Relaxed structures: P42/nmc ZrO2(100) on P42/mnm GeO2(110)

3 cells of ZrO2(100) on 3 of GeO2(110), with [011] along [1-10]; the film is strained by −1.0% and −3.4% in the plane and +1.4% along its normal. The learned potential PET-MAD placed the film on the substrate, for up to three pairs of terminations. DFT then relaxed up to 6 Å on each side of the interface, with the rest of the substrate held and the rest of the film rigid, and the same atoms of each slab alone.

The interface (36 Ge, 138 O and 33 Zr atoms), relaxed in r2SCAN+rVV10:
207
Lattice="0 6.2219 0 -8.6258 0 0 0 0 51.84" pbc="T T F"
O -5.753 0.003 6.79
O -2.878 0.003 6.79
O -0.003 0.003 6.79
O -7.189 1.957 7.889
O -4.314 1.957 7.889
O -1.438 1.957 7.889
O -7.19 4.259 7.88
O -4.315 4.259 7.88
O -1.44 4.259 7.88
Ge -7.191 6.22 7.865
Ge -4.315 6.22 7.865
Ge -1.44 6.22 7.865
Ge -5.752 3.109 8.175
Ge -2.877 3.109 8.175
Ge -0.002 3.109 8.175
O -5.75 6.217 9.231
O -2.875 6.217 9.231
O 0 6.217 9.231
O -5.751 3.111 9.972
O -2.876 3.111 9.972
O -0.001 3.111 9.972
Ge -5.751 6.221 11.103
Ge -2.876 6.221 11.103
Ge 0 6.221 11.103
O -7.189 1.223 11.156
O -4.313 1.223 11.156
O -1.438 1.223 11.156
Ge -7.188 3.11 11.212
Ge -4.313 3.11 11.212
Ge -1.438 3.11 11.212
O -7.188 4.997 11.161
O -4.313 4.997 11.161
O -1.438 4.997 11.161
O -5.751 3.111 12.368
O -2.875 3.111 12.368
O 0 3.111 12.368
O -5.751 0 13.059
O -2.875 0 13.059
O 0 0 13.059
Ge -7.188 0 14.269
Ge -4.313 0 14.269
Ge -1.438 0 14.269
O -7.188 1.901 14.269
O -4.313 1.901 14.269
O -1.438 1.901 14.269
Ge -5.751 3.111 14.269
Ge -2.875 3.111 14.269
Ge 0 3.111 14.269
O -7.188 4.321 14.269
O -4.313 4.321 14.269
O -1.438 4.321 14.269
O -5.751 0 15.479
O -2.875 0 15.479
O 0 0 15.479
O -5.751 3.111 16.17
O -2.875 3.111 16.17
O 0 3.111 16.17
Ge -5.751 0 17.38
Ge -2.875 0 17.38
Ge 0 0 17.38
O -7.188 1.21 17.38
O -4.313 1.21 17.38
O -1.438 1.21 17.38
Ge -7.188 3.111 17.38
Ge -4.313 3.111 17.38
Ge -1.438 3.111 17.38
O -7.188 5.012 17.38
O -4.313 5.012 17.38
O -1.438 5.012 17.38
O -5.751 3.111 18.59
O -2.875 3.111 18.59
O 0 3.111 18.59
O -5.751 0 19.281
O -2.875 0 19.281
O 0 0 19.281
Ge -7.165 0.001 20.449
Ge -1.473 0 20.458
O -7.188 1.901 20.492
O -4.302 1.896 20.49
O -1.447 1.9 20.487
Ge -5.74 3.109 20.496
Ge -2.877 3.11 20.525
Ge -0.008 3.113 20.471
O -7.184 4.322 20.494
O -4.304 4.324 20.495
O -1.449 4.322 20.485
Ge -4.3 6.22 20.547
O -0.023 6.216 21.611
O -5.746 0.013 21.729
O -2.856 6.22 21.762
O -5.709 3.103 22.376
O -2.877 3.107 22.447
O -0.031 3.114 22.352
Ge -8.623 6.214 23.372
O -7.249 1.192 23.535
Ge -7.171 3.126 23.51
O -7.252 5.022 23.531
Ge -1.423 3.07 23.625
O -1.391 1.175 23.686
O -4.314 5.035 23.68
Ge -5.794 6.221 23.672
Ge -2.859 0.005 23.799
O -4.298 1.228 23.793
Ge -4.327 3.144 23.762
O -1.355 5.025 23.765
O -8.535 3.022 24.759
O -5.891 3.142 24.808
O -2.782 3.204 24.893
O -6.039 0.004 25.462
O -2.766 6.183 25.681
Zr -4.615 0.235 26.729
Zr -7.635 2.751 26.674
Zr -1.999 4.313 26.724
O -8.3 4.671 26.797
O -1.105 2.455 26.887
O -4.026 4.438 26.899
O -5.684 2.081 27.139
O -8.15 1.293 28.375
Zr -4.798 3.369 28.436
O -5.619 5.607 28.414
O -1.421 5.607 28.396
O -3.782 1.21 28.466
Zr -1.692 1.51 28.638
O -2.62 3.409 28.627
O -6.987 3.499 28.65
Zr -7.686 5.521 28.569
Zr -4.681 0.377 30.305
O -5.29 2.525 30.337
O -0.963 2.558 30.305
Zr -1.902 4.588 30.321
O -3.985 4.678 30.332
O -8.353 4.771 30.338
O -6.776 0.49 30.432
O -2.427 0.493 30.434
Zr -7.504 2.389 30.365
O -8.433 1.239 32.184
O -4.136 1.23 32.184
Zr -1.868 1.405 32.184
O -7.011 3.304 32.184
O -2.682 3.313 32.184
Zr -4.743 3.479 32.184
O -5.558 5.387 32.184
O -1.261 5.378 32.184
Zr -7.618 5.553 32.184
Zr -4.713 0.364 34.008
O -6.774 0.529 34.007
O -2.442 0.535 34.007
Zr -7.588 2.438 34.008
O -5.317 2.61 34.007
O -1.023 2.603 34.007
Zr -1.838 4.512 34.008
O -8.192 4.683 34.007
O -3.899 4.677 34.007
O -8.433 1.239 35.831
O -4.136 1.23 35.831
Zr -1.868 1.405 35.831
O -7.011 3.304 35.831
O -2.682 3.313 35.831
Zr -4.743 3.479 35.831
O -5.558 5.387 35.831
O -1.261 5.378 35.831
Zr -7.618 5.553 35.831
Zr -4.713 0.364 37.655
O -6.774 0.529 37.654
O -2.442 0.535 37.654
Zr -7.588 2.438 37.655
O -5.317 2.61 37.654
O -1.023 2.603 37.654
Zr -1.838 4.512 37.655
O -8.192 4.683 37.654
O -3.899 4.677 37.654
O -8.433 1.239 39.478
O -4.136 1.23 39.478
Zr -1.868 1.405 39.478
O -7.011 3.304 39.478
O -2.682 3.313 39.478
Zr -4.743 3.479 39.478
O -5.558 5.387 39.478
O -1.261 5.378 39.478
Zr -7.618 5.553 39.478
Zr -4.726 0.324 41.203
O -6.747 0.56 41.221
Zr -7.601 2.398 41.203
O -0.996 2.634 41.221
Zr -1.851 4.472 41.203
O -3.872 4.708 41.221
O -2.437 0.574 41.335
O -5.312 2.648 41.335
O -8.187 4.722 41.335
O -4.241 1.091 43.132
O -7.116 3.166 43.132
O -1.366 5.239 43.132
O -8.54 1.075 43.158
O -2.79 3.149 43.158
O -5.665 5.223 43.158
Zr -2.034 1.147 43.38
Zr -4.91 3.221 43.38
Zr -7.785 5.295 43.38
Zr -4.924 0.079 44.731
Zr -7.799 2.153 44.731
Zr -2.049 4.227 44.731
O -2.745 0.11 44.994
O -5.621 2.184 44.994
O -8.496 4.258 44.994
O -7.014 0.19 45.055
O -1.264 2.264 45.055
O -4.139 4.338 45.055

The strained slab of P42/nmc ZrO2(100) alone (66 O and 33 Zr atoms), relaxed in r2SCAN+rVV10:
99
Lattice="0 6.2219 0 -8.6258 0 0 0 0 32" pbc="T T F"
O -2.748 0.122 6.844
O -7.021 0.196 6.788
O -5.623 2.197 6.843
O -1.271 2.27 6.788
O -8.497 4.27 6.843
O -4.146 4.345 6.788
Zr -4.922 0.095 7.096
Zr -7.796 2.168 7.096
Zr -2.046 4.242 7.096
Zr -2.032 1.165 8.456
Zr -4.907 3.24 8.456
Zr -7.782 5.314 8.456
O -8.533 1.1 8.68
O -4.234 1.116 8.692
O -7.109 3.19 8.692
O -2.782 3.174 8.681
O -5.657 5.248 8.681
O -1.358 5.264 8.692
O -2.445 0.572 10.495
O -5.32 2.646 10.495
O -8.195 4.72 10.495
Zr -4.734 0.333 10.615
O -6.761 0.558 10.599
Zr -7.609 2.407 10.615
O -1.01 2.632 10.599
Zr -1.859 4.481 10.615
O -3.885 4.706 10.599
O -8.438 1.246 12.352
O -4.141 1.236 12.352
Zr -1.873 1.412 12.352
O -7.016 3.31 12.352
O -2.687 3.32 12.352
Zr -4.748 3.486 12.352
O -5.563 5.394 12.352
O -1.266 5.384 12.352
Zr -7.623 5.56 12.352
Zr -4.718 0.37 14.177
O -6.779 0.535 14.176
O -2.447 0.542 14.176
Zr -7.593 2.444 14.177
O -5.322 2.616 14.176
O -1.028 2.609 14.176
Zr -1.843 4.518 14.177
O -8.197 4.69 14.176
O -3.904 4.683 14.176
O -8.438 1.246 15.999
O -4.141 1.236 15.999
Zr -1.873 1.412 15.999
O -7.016 3.31 15.999
O -2.687 3.32 15.999
Zr -4.748 3.486 15.999
O -5.563 5.394 15.999
O -1.266 5.384 15.999
Zr -7.623 5.56 15.999
Zr -4.718 0.37 17.823
O -6.779 0.535 17.823
O -2.447 0.542 17.823
Zr -7.593 2.444 17.823
O -5.322 2.616 17.823
O -1.028 2.609 17.823
Zr -1.843 4.518 17.823
O -8.197 4.69 17.823
O -3.904 4.683 17.823
O -8.438 1.246 19.646
O -4.141 1.236 19.646
Zr -1.873 1.412 19.646
O -7.016 3.31 19.646
O -2.687 3.32 19.646
Zr -4.748 3.486 19.646
O -5.563 5.394 19.646
O -1.266 5.384 19.646
Zr -7.623 5.56 19.646
Zr -4.731 0.33 21.371
O -6.752 0.566 21.39
Zr -7.606 2.404 21.371
O -1.001 2.64 21.39
Zr -1.856 4.478 21.371
O -3.877 4.714 21.39
O -2.442 0.581 21.504
O -5.317 2.655 21.504
O -8.192 4.729 21.504
O -8.545 1.081 23.327
O -4.246 1.098 23.3
O -7.121 3.172 23.3
O -2.795 3.155 23.327
O -5.67 5.229 23.327
O -1.371 5.246 23.3
Zr -2.039 1.153 23.549
Zr -4.915 3.227 23.549
Zr -7.79 5.301 23.549
Zr -4.929 0.085 24.9
Zr -7.804 2.159 24.9
Zr -2.054 4.233 24.9
O -2.75 0.116 25.163
O -7.019 0.197 25.224
O -5.626 2.19 25.163
O -1.269 2.271 25.224
O -8.501 4.264 25.163
O -4.144 4.345 25.224
